Relaxed structures from a DFT study of Sn on Si's site at the perfect screw dislocation in Si (Fd-3m)

They can include metastable forms and reference structures, such as a clean host or a free molecule. Learned potentials proposed many of the starting structures, and made any amorphous part.

The defect in the dipole's cell (Si575Sn), relaxed in r2SCAN:
576
Lattice="20.3435 -18.8596 1.9249 19.8426 18.8596 -1.9245 0 0 15.3992" pbc="T T T"
Si 28.888 9.817 -0.952
Si 13.285 8.962 -0.687
Si 26.654 9.076 -0.729
Si 13.279 6.607 -0.624
Si 24.411 13.01 -0.572
Si 17.763 5.873 -0.459
Si 24.435 5.927 -0.527
Si 19.973 9.039 -0.49
Si 15.506 9.763 -0.547
Si 22.194 9.845 -0.532
Si 15.508 12.118 -0.513
Si 22.188 12.203 -0.482
Si 19.98 6.682 -0.447
Si 17.723 12.931 -0.442
Si 17.789 3.52 -0.319
Si 17.704 15.287 -0.312
Si 19.914 16.104 -0.29
Si 13.57 -0.453 0.049
Si 15.734 0.363 -0.028
Si 39.063 0.386 0.009
Si 19.852 18.455 -0.046
Si 5.597 0.442 0.08
Si 28.777 0.531 0.293
Si 24.645 -3.504 0.396
Si 13.503 -2.812 0.36
Si 5.489 2.787 0.358
Si 34.525 3.476 0.384
Si 26.865 -2.696 0.537
Si 11.318 -3.702 0.644
Si 32.305 2.649 0.552
Si 7.72 3.51 0.607
Si 11.306 -6.021 0.72
Si 7.712 5.884 0.703
Si 29.145 -6.67 0.838
Si 30.001 6.705 0.874
Si 30.014 9.055 0.938
Si 9.053 -6.684 1.045
Si 9.926 9.017 0.971
Si 9.926 6.653 1.05
Si 31.36 -5.902 1.184
Si 27.753 6.015 1.183
Si 12.162 9.76 1.192
Si 25.544 9.852 1.244
Si 31.352 -3.526 1.278
Si 12.204 2.677 1.35
Si 27.715 3.696 1.279
Si 14.409 5.843 1.347
Si 25.544 12.216 1.304
Si 6.763 -2.663 1.379
Si 16.633 6.64 1.441
Si 23.321 6.708 1.409
Si 16.628 8.994 1.392
Si 23.317 9.066 1.376
Si 18.847 9.804 1.434
Si 14.381 12.909 1.393
Si 4.545 -3.486 1.501
Si 33.584 -2.805 1.528
Si 25.542 2.796 1.545
Si 14.423 3.485 1.492
Si 21.102 5.903 1.485
Si 18.84 12.16 1.476
Si 21.057 12.967 1.466
Si 10.286 -0.55 1.602
Si 18.913 2.734 1.639
Si 21.123 3.547 1.617
Si 21.03 15.321 1.606
Si 33.471 -0.457 1.798
Si 25.495 0.435 1.844
Si 23.331 -0.382 1.92
Si 2.199 0.417 1.907
Si 12.404 0.353 1.883
Si 18.987 0.385 1.905
Si 35.697 0.36 1.904
Si 16.781 -0.432 1.955
Si 6.677 -0.338 2.027
Si 19.181 -16.122 2.191
Si 21.386 -15.304 2.207
Si 21.278 -3.54 2.209
Si 16.831 -2.784 2.187
Si 21.353 -12.949 2.334
Si 19.089 -6.7 2.338
Si 21.307 -5.894 2.349
Si 14.619 -3.588 2.291
Si 23.488 -2.724 2.255
Si 35.656 2.705 2.259
Si 4.369 3.576 2.286
Si 16.885 -12.219 2.373
Si 23.57 -12.146 2.408
Si 16.876 -9.861 2.424
Si 23.568 -9.788 2.441
Si 19.098 -9.056 2.381
Si 14.632 -5.942 2.421
Si 14.66 -13.022 2.467
Si 25.791 -6.627 2.514
Si 10.154 -2.773 2.511
Si 12.413 -9.086 2.626
Si 25.787 -8.982 2.578
Si 12.417 -6.738 2.632
Si 28.04 -3.495 2.582
Si 31.153 3.482 2.579
Si 28.028 -5.863 2.702
Si 8.816 2.868 2.654
Si 31.149 5.851 2.704
Si 28.797 0.561 2.812
Si 8.712 0.563 2.931
Si 28.885 9.845 2.913
Si 7.933 -5.864 3.038
Si 11.059 5.849 3.043
Si 32.509 -6.749 3.108
Si 28.9 2.867 3.094
Si 7.946 -3.495 3.155
Si 30.248 -2.772 3.224
Si 11.063 3.483 3.183
Si 13.284 6.634 3.231
Si 26.654 6.724 3.168
Si 13.278 8.996 3.167
Si 26.657 9.081 3.152
Si 24.432 5.935 3.334
Si 15.506 9.774 3.298
Si 22.19 9.839 3.315
Si 15.5 12.129 3.326
Si 24.407 13.001 3.267
Si 34.712 -3.593 3.445
Si 17.756 5.866 3.389
Si 19.974 6.676 3.398
Si 19.97 9.033 3.357
Si 22.187 12.196 3.365
Si 17.717 12.939 3.407
Si 36.925 -2.786 3.55
Si 3.396 -2.718 3.483
Si 15.561 2.697 3.474
Si 17.776 3.51 3.525
Si 24.439 3.58 3.465
Si 17.695 15.296 3.538
Si 22.233 2.767 3.568
Si 19.906 16.107 3.563
Si 26.764 -0.341 3.715
Si 3.244 -0.378 3.82
Si 36.874 -0.432 3.778
Si 15.605 0.355 3.83
Si 22.287 0.416 3.833
Si 32.497 0.357 3.85
Si 39.081 0.384 3.832
Si 19.835 18.457 3.826
Si 13.38 -0.459 3.931
Si 20.098 -0.404 3.86
Si 5.409 0.438 3.898
Si 22.506 -16.093 4.105
Si 18.034 -15.345 4.137
Si 17.95 -3.57 4.126
Si 20.161 -2.755 4.105
Si 30.379 -0.55 4.133
Si 24.635 -3.487 4.242
Si 13.49 -2.803 4.209
Si 5.481 2.796 4.209
Si 34.519 3.487 4.249
Si 18.009 -12.988 4.277
Si 24.691 -12.93 4.336
Si 20.229 -12.18 4.267
Si 20.221 -9.822 4.308
Si 15.754 -6.727 4.333
Si 22.438 -6.658 4.299
Si 17.972 -5.925 4.257
Si 13.537 -12.241 4.438
Si 15.757 -9.084 4.365
Si 22.444 -9.017 4.35
Si 24.661 -5.85 4.394
Si 26.855 -2.667 4.36
Si 32.297 2.68 4.4
Si 26.913 -12.149 4.506
Si 13.537 -9.887 4.503
Si 26.912 -9.794 4.519
Si 11.258 -3.524 4.459
Si 7.663 3.686 4.494
Si 11.264 -5.898 4.557
Si 7.672 6.005 4.569
Si 29.148 -6.685 4.692
Si 30.015 6.657 4.694
Si 29.141 -9.043 4.766
Si 9.93 9.024 4.822
Si 30.016 9.021 4.769
Si 9.046 -6.655 4.91
Si 9.924 6.667 4.895
Si 31.4 -6.023 5.018
Si 27.8 5.887 5.041
Si 31.412 -3.704 5.091
Si 27.805 3.511 5.138
Si 12.159 9.774 5.069
Si 25.526 9.879 5.094
Si 6.772 -2.693 5.199
Si 12.214 2.649 5.228
Si 14.409 5.831 5.195
Si 16.627 8.997 5.239
Si 23.309 9.07 5.228
Si 25.528 12.232 5.158
Si 14.386 12.899 5.247
Si 4.551 -3.502 5.339
Si 14.433 3.469 5.347
Si 21.091 5.907 5.334
Si 16.631 6.639 5.291
Si 23.308 6.713 5.261
Si 18.848 9.805 5.282
Si 18.843 12.162 5.322
Si 21.063 12.972 5.314
Si 33.598 -2.816 5.375
Si 25.572 2.787 5.384
Si 21.04 15.328 5.45
Si 8.692 0.533 5.452
Si 18.898 2.734 5.485
Si 21.104 3.552 5.464
Si 33.663 -0.455 5.681
Si 6.573 -0.37 5.731
Si 18.965 0.383 5.731
Si 25.684 0.442 5.66
Si 16.776 -0.436 5.758
Si 23.46 -0.374 5.761
Si 2.199 0.415 5.803
Si 35.829 0.36 5.764
Si 12.301 0.324 5.877
Si 19.167 -16.125 6.023
Si 21.38 -15.314 6.046
Si 16.823 -2.786 6.027
Si 14.613 -3.595 6.135
Si 21.288 -3.531 6.063
Si 23.503 -2.716 6.114
Si 35.677 2.701 6.104
Si 4.365 3.575 6.137
Si 21.356 -12.958 6.18
Si 16.883 -12.213 6.225
Si 19.099 -9.051 6.233
Si 19.092 -6.695 6.192
Si 21.312 -5.887 6.201
Si 14.661 -13.015 6.325
Si 23.574 -12.154 6.257
Si 16.877 -9.855 6.276
Si 23.566 -9.798 6.289
Si 14.63 -5.949 6.261
Si 12.405 -9.088 6.446
Si 25.793 -9.016 6.421
Si 12.406 -6.731 6.433
Si 25.786 -6.654 6.357
Si 28.007 -3.503 6.404
Si 8.825 2.755 6.361
Si 31.119 3.485 6.423
Si 28.01 -5.869 6.544
Si 10.163 -2.881 6.505
Si 31.132 5.856 6.559
Si 30.357 -0.583 6.652
Si 28.883 9.828 6.742
Si 10.267 -0.576 6.782
Si 7.913 -5.85 6.898
Si 30.255 -2.889 6.931
Si 11.043 5.845 6.887
Si 32.503 -6.731 7.005
Si 7.914 -3.488 7.035
Si 11.031 3.478 7.006
Si 26.647 6.729 6.963
Si 13.284 8.964 7.011
Si 26.652 9.078 6.97
Si 28.91 2.76 7.083
Si 13.279 6.609 7.075
Si 15.505 9.768 7.149
Si 24.409 13.012 7.129
Si 17.761 5.875 7.241
Si 24.432 5.929 7.171
Si 19.971 9.04 7.21
Si 22.192 9.847 7.169
Si 15.505 12.125 7.18
Si 22.187 12.205 7.219
Si 34.716 -3.611 7.29
Si 3.414 -2.719 7.325
Si 15.578 2.705 7.334
Si 24.432 3.573 7.295
Si 19.978 6.683 7.253
Si 17.722 12.931 7.256
Si 36.921 -2.787 7.41
Si 22.224 2.766 7.4
Si 17.787 3.521 7.382
Si 17.703 15.286 7.385
Si 19.913 16.104 7.408
Si 32.392 0.316 7.552
Si 22.284 0.413 7.635
Si 13.569 -0.453 7.749
Si 3.373 -0.376 7.678
Si 20.079 -0.405 7.685
Si 26.664 -0.371 7.706
Si 36.878 -0.436 7.675
Si 15.733 0.363 7.672
Si 39.068 0.385 7.704
Si 19.854 18.456 7.653
Si 5.597 0.442 7.78
Si 22.498 -16.091 7.956
Si 18.045 -15.339 7.982
Si 17.942 -3.566 7.973
Si 20.153 -2.755 7.95
Si 28.784 0.533 7.981
Si 18.015 -12.985 8.123
Si 20.233 -12.179 8.112
Si 22.437 -6.664 8.148
Si 17.965 -5.922 8.106
Si 24.642 -3.506 8.095
Si 13.503 -2.811 8.06
Si 5.489 2.787 8.057
Si 34.526 3.472 8.087
Si 24.692 -12.93 8.194
Si 20.223 -9.824 8.156
Si 15.751 -9.082 8.216
Si 22.444 -9.02 8.198
Si 15.745 -6.725 8.184
Si 24.659 -5.864 8.241
Si 26.862 -2.698 8.236
Si 32.304 2.647 8.185
Si 13.523 -12.229 8.289
Si 11.318 -3.7 8.344
Si 7.72 3.509 8.307
Si 26.907 -12.129 8.404
Si 13.522 -9.865 8.35
Si 26.908 -9.779 8.396
Si 11.305 -6.019 8.419
Si 7.712 5.884 8.403
Si 29.143 -6.675 8.537
Si 30.004 6.697 8.54
Si 29.144 -9.038 8.617
Si 30.013 9.049 8.617
Si 9.051 -6.676 8.743
Si 9.926 9.015 8.671
Si 9.926 6.652 8.75
Si 31.358 -5.907 8.883
Si 27.717 3.686 8.938
Si 27.758 6.007 8.874
Si 12.162 9.759 8.892
Si 25.543 9.852 8.944
Si 31.35 -3.534 8.978
Si 14.409 5.844 9.047
Si 25.543 12.216 9.004
Si 6.761 -2.661 9.08
Si 12.204 2.678 9.051
Si 16.631 6.643 9.141
Si 23.32 6.709 9.108
Si 16.626 8.999 9.091
Si 23.316 9.066 9.076
Si 18.846 9.806 9.134
Si 14.383 12.904 9.094
Si 4.543 -3.485 9.202
Si 33.593 -2.837 9.213
Si 25.54 2.795 9.224
Si 14.424 3.486 9.194
Si 21.101 5.903 9.184
Si 18.838 12.161 9.177
Si 21.055 12.968 9.167
Si 10.285 -0.549 9.303
Si 18.912 2.734 9.339
Si 21.122 3.547 9.317
Si 21.028 15.322 9.306
Si 33.497 -0.504 9.468
Si 25.497 0.436 9.539
Si 23.334 -0.383 9.617
Si 2.2 0.417 9.605
Si 12.404 0.354 9.583
Si 18.987 0.384 9.605
Si 35.708 0.354 9.604
Si 16.781 -0.432 9.655
Si 6.676 -0.337 9.728
Si 19.178 -16.122 9.869
Si 21.383 -15.305 9.895
Si 21.278 -3.541 9.909
Si 16.831 -2.785 9.886
Si 35.696 2.705 9.94
Si 21.352 -12.95 10.03
Si 19.088 -6.7 10.038
Si 21.307 -5.894 10.048
Si 14.619 -3.589 9.99
Si 23.488 -2.724 9.955
Si 4.365 3.576 9.983
Si 16.884 -12.22 10.072
Si 23.569 -12.148 10.107
Si 16.875 -9.861 10.123
Si 23.565 -9.791 10.139
Si 19.097 -9.057 10.081
Si 14.631 -5.943 10.12
Si 31.074 3.527 10.13
Si 14.659 -13.025 10.162
Si 25.785 -6.635 10.213
Si 10.154 -2.772 10.212
Si 12.412 -9.088 10.323
Si 25.784 -8.988 10.277
Si 12.416 -6.74 10.331
Si 28.027 -3.514 10.278
Si 28.021 -5.876 10.401
Si 8.814 2.868 10.354
Si 31.14 5.868 10.379
Si 28.809 0.559 10.498
Si 8.71 0.563 10.631
Si 28.889 9.834 10.604
Si 7.932 -5.863 10.738
Si 11.059 5.849 10.744
Si 32.509 -6.75 10.809
Si 28.877 2.868 10.765
Si 26.66 9.076 10.848
Si 7.945 -3.495 10.856
Si 30.23 -2.802 10.924
Si 11.061 3.483 10.883
Si 13.283 6.634 10.931
Si 26.658 6.718 10.861
Si 13.278 8.996 10.868
Si 24.435 5.933 11.031
Si 15.505 9.776 11.001
Si 22.191 9.838 11.016
Si 15.499 12.131 11.032
Si 24.408 13 10.967
Si 34.717 -3.601 11.147
Si 17.756 5.867 11.089
Si 19.975 6.676 11.099
Si 19.97 9.033 11.057
Si 22.186 12.196 11.065
Si 17.717 12.938 11.109
Si 3.394 -2.717 11.184
Si 15.563 2.697 11.175
Si 17.778 3.511 11.226
Si 24.447 3.578 11.156
Si 17.694 15.295 11.241
Si 36.927 -2.79 11.25
Si 22.239 2.767 11.264
Si 19.905 16.108 11.265
Si 26.772 -0.339 11.408
Si 3.242 -0.377 11.521
Si 36.88 -0.436 11.48
Si 32.51 0.182 11.515
Si 15.605 0.355 11.529
Si 22.29 0.417 11.531
Si 39.086 0.384 11.532
Si 19.833 18.458 11.529
Si 13.38 -0.46 11.631
Si 20.101 -0.403 11.558
Si 5.407 0.438 11.599
Si 22.5 -16.093 11.798
Si 18.061 -15.342 11.823
Si 17.951 -3.569 11.826
Si 20.163 -2.754 11.804
Si 30.358 -0.591 11.826
Si 24.637 -3.486 11.942
Si 13.489 -2.804 11.908
Si 5.476 2.796 11.909
Si 34.673 3.541 11.94
Si 18.014 -12.984 11.974
Si 24.689 -12.931 12.035
Si 20.233 -12.177 11.965
Si 20.224 -9.819 12.007
Si 22.446 -9.015 12.05
Si 15.755 -6.726 12.032
Si 22.439 -6.656 11.998
Si 17.973 -5.923 11.957
Si 13.54 -12.245 12.134
Si 15.758 -9.083 12.065
Si 24.662 -5.849 12.094
Si 26.857 -2.666 12.057
Si 26.912 -12.15 12.206
Si 13.538 -9.89 12.201
Si 26.911 -9.796 12.219
Si 11.258 -3.526 12.158
Sn 32.278 2.673 12.151
Si 7.66 3.686 12.194
Si 11.265 -5.901 12.256
Si 7.671 6.004 12.269
Si 29.147 -6.688 12.393
Si 30.014 6.651 12.392
Si 29.14 -9.046 12.466
Si 9.93 9.024 12.523
Si 30.017 9.016 12.466
Si 9.048 -6.664 12.605
Si 9.923 6.666 12.596
Si 31.4 -6.028 12.721
Si 27.799 5.887 12.739
Si 31.415 -3.709 12.796
Si 27.808 3.512 12.831
Si 12.159 9.773 12.771
Si 25.53 9.874 12.792
Si 6.772 -2.695 12.9
Si 12.214 2.648 12.928
Si 14.409 5.83 12.894
Si 16.627 8.996 12.94
Si 23.312 9.067 12.927
Si 25.53 12.228 12.857
Si 4.551 -3.502 13.039
Si 14.433 3.468 13.046
Si 21.095 5.906 13.033
Si 16.631 6.638 12.991
Si 23.312 6.71 12.959
Si 18.849 9.804 12.982
Si 18.843 12.161 13.022
Si 14.388 12.895 12.961
Si 21.063 12.971 13.014
Si 33.612 -2.846 13.093
Si 25.576 2.787 13.079
Si 8.691 0.532 13.152
Si 18.904 2.735 13.185
Si 21.114 3.551 13.164
Si 21.04 15.328 13.151
Si 33.674 -0.495 13.393
Si 6.572 -0.371 13.432
Si 18.967 0.383 13.43
Si 25.69 0.442 13.356
Si 16.778 -0.436 13.458
Si 23.464 -0.372 13.459
Si 2.197 0.415 13.505
Si 35.828 0.359 13.459
Si 12.301 0.323 13.577
Si 19.175 -16.125 13.722
Si 21.384 -15.314 13.746
Si 16.824 -2.786 13.726
Si 14.614 -3.595 13.835
Si 21.291 -3.526 13.763
Si 23.507 -2.714 13.813
Si 35.719 2.703 13.82
Si 4.362 3.575 13.84
Si 21.357 -12.957 13.88
Si 16.904 -12.186 13.925
Si 19.11 -9.039 13.933
Si 19.098 -6.686 13.892
Si 21.317 -5.881 13.901
Si 14.689 -12.982 14.023
Si 23.575 -12.153 13.957
Si 16.891 -9.836 13.976
Si 23.568 -9.797 13.989
Si 14.631 -5.949 13.961
Si 12.406 -9.091 14.145
Si 25.794 -9.014 14.121
Si 12.407 -6.733 14.132
Si 25.787 -6.652 14.057
Si 28.01 -3.499 14.103
Si 8.823 2.754 14.06
Si 28.012 -5.866 14.244
Si 10.163 -2.883 14.205
Si 31.026 3.556 14.297
Si 31.118 5.903 14.291
Si 30.354 -0.573 14.351
Si 10.267 -0.577 14.481
Si 7.916 -5.859 14.596
Si 30.258 -2.881 14.631
Si 11.042 5.845 14.586
Si 32.504 -6.733 14.708
Si 7.915 -3.495 14.734
Si 11.03 3.477 14.705
Si 26.649 6.728 14.665
Si 28.852 2.768 14.82
Si 34.719 -3.616 15.015
Si 3.414 -2.72 15.025
Si 15.579 2.704 15.033
Si 24.447 3.572 15
Si 36.921 -2.787 15.113
Si 22.235 2.767 15.103
Si 32.391 0.327 15.247
Si 22.287 0.414 15.334
Si 3.373 -0.376 15.379
Si 20.081 -0.403 15.385
Si 26.66 -0.372 15.408
Si 36.872 -0.435 15.377
Si 20.154 -2.753 15.65
Si 22.495 -16.091 15.661
Si 18.075 -15.34 15.697
Si 17.943 -3.563 15.673
Si 18.02 -12.983 15.824
Si 20.237 -12.177 15.814
Si 22.439 -6.661 15.848
Si 17.967 -5.919 15.806
Si 24.692 -12.928 15.894
Si 20.227 -9.821 15.856
Si 15.754 -9.078 15.916
Si 22.447 -9.018 15.898
Si 15.747 -6.722 15.884
Si 24.662 -5.862 15.941
Si 13.528 -12.227 15.993
Si 13.525 -9.862 16.05
Si 26.907 -12.128 16.104
Si 26.91 -9.777 16.096
Si 29.145 -9.034 16.317
